Relaxed surfaces of PrCu2Ge2 (I4/mmm)

Miller indices refer to the conventional cell with roughly a = 4.2 Å, c = 10.2 Å. A slab's termination, or an adsorbate's site, needn't be the most stable one. Unless it was free, the lattice is the bulk crystal's, which may come from another functional.

A (001) slab (8 Cu, 8 Ge and 4 Pr atoms), relaxed in RPBE:
20
Lattice="4.2254 0 0 0 8.4509 0 0 0 25.9622" pbc="T T F"
Pr 0 0 8.196
Ge 2.113 2.084 9.028
Ge 2.113 6.366 9.028
Cu 2.113 4.225 10.333
Cu 0 2.188 10.363
Cu 0 6.263 10.363
Cu 2.113 0 10.5
Ge 0 0 11.687
Ge 0 4.225 11.717
Pr 2.113 2.125 12.981
Pr 2.113 6.326 12.981
Ge 0 4.225 14.245
Ge 0 0 14.275
Cu 2.113 0 15.462
Cu 0 2.188 15.599
Cu 2.113 4.225 15.629
Cu 0 6.263 15.599
Ge 2.113 2.084 16.934
Ge 2.113 6.366 16.934
Pr 0 0 17.766

A (001) slab with S added as an adsorbate (16 Cu, 16 Ge, 8 Pr and 1 S atoms), relaxed in RPBE with the first 22 atoms held:
41
Lattice="8.4509 0 0 0 8.4509 0 0 0 25.9622" pbc="T T F"
Pr 0 0 6.946
Pr 4.225 0 6.946
Ge 2.113 2.084 7.778
Ge 6.338 2.084 7.778
Ge 2.113 6.366 7.778
Ge 6.338 6.366 7.778
Cu 0 2.188 9.113
Cu 4.225 2.188 9.113
Cu 2.113 4.225 9.083
Cu 6.338 4.225 9.083
Cu 0 6.263 9.113
Cu 4.225 6.263 9.113
Cu 2.113 0 9.25
Cu 6.338 0 9.25
Ge 0 0 10.437
Ge 4.225 0 10.437
Ge 0 4.225 10.467
Ge 4.225 4.225 10.467
Pr 2.113 2.125 11.731
Pr 6.338 2.125 11.731
Pr 2.113 6.326 11.731
Pr 6.338 6.326 11.731
Ge 4.232 0.041 13.031
Ge 8.443 0.042 13.031
Ge 4.228 4.253 13.014
Ge 8.446 4.253 13.014
Cu 2.112 8.42 14.232
Cu 6.336 4.072 14.325
Cu 0.022 6.326 14.337
Cu 4.207 6.325 14.337
Cu 6.338 8.297 14.253
Cu 0.049 2.206 14.377
Cu 4.179 2.205 14.377
Cu 2.111 4.181 14.402
Ge 6.339 1.992 15.594
Ge 6.34 6.159 15.631
Ge 2.113 2.042 15.73
Ge 2.114 6.348 15.674
Pr 4.275 8.396 16.641
Pr 8.403 8.396 16.641
S 6.339 6.942 17.912

A (001) slab with S added as an adsorbate (16 Cu, 16 Ge, 8 Pr and 1 S atoms), relaxed in RPBE with the first 22 atoms held:
41
Lattice="8.4509 0 0 0 8.4509 0 0 0 25.9622" pbc="T T F"
Pr 0 0 6.946
Pr 4.225 0 6.946
Ge 2.113 2.084 7.778
Ge 6.338 2.084 7.778
Ge 2.113 6.366 7.778
Ge 6.338 6.366 7.778
Cu 0 2.188 9.113
Cu 4.225 2.188 9.113
Cu 2.113 4.225 9.083
Cu 6.338 4.225 9.083
Cu 0 6.263 9.113
Cu 4.225 6.263 9.113
Cu 2.113 0 9.25
Cu 6.338 0 9.25
Ge 0 0 10.437
Ge 4.225 0 10.437
Ge 0 4.225 10.467
Ge 4.225 4.225 10.467
Pr 2.113 2.125 11.731
Pr 6.338 2.125 11.731
Pr 2.113 6.326 11.731
Pr 6.338 6.326 11.731
Ge 4.252 4.224 13.011
Ge 8.424 4.224 13.011
Ge 4.235 8.449 13.034
Ge 8.441 8.449 13.034
Cu 2.113 0.005 14.205
Cu 6.338 0.002 14.271
Cu 4.294 2.159 14.345
Cu 8.382 2.159 14.345
Cu 2.113 4.229 14.264
Cu 4.295 6.289 14.347
Cu 8.382 6.289 14.347
Cu 6.338 4.227 14.44
Ge 2.113 2.125 15.476
Ge 2.113 6.333 15.474
Ge 6.338 2.076 15.726
Ge 6.338 6.377 15.727
Pr 0.148 0.001 16.759
Pr 4.078 0.001 16.759
S 2.113 0.005 18.597
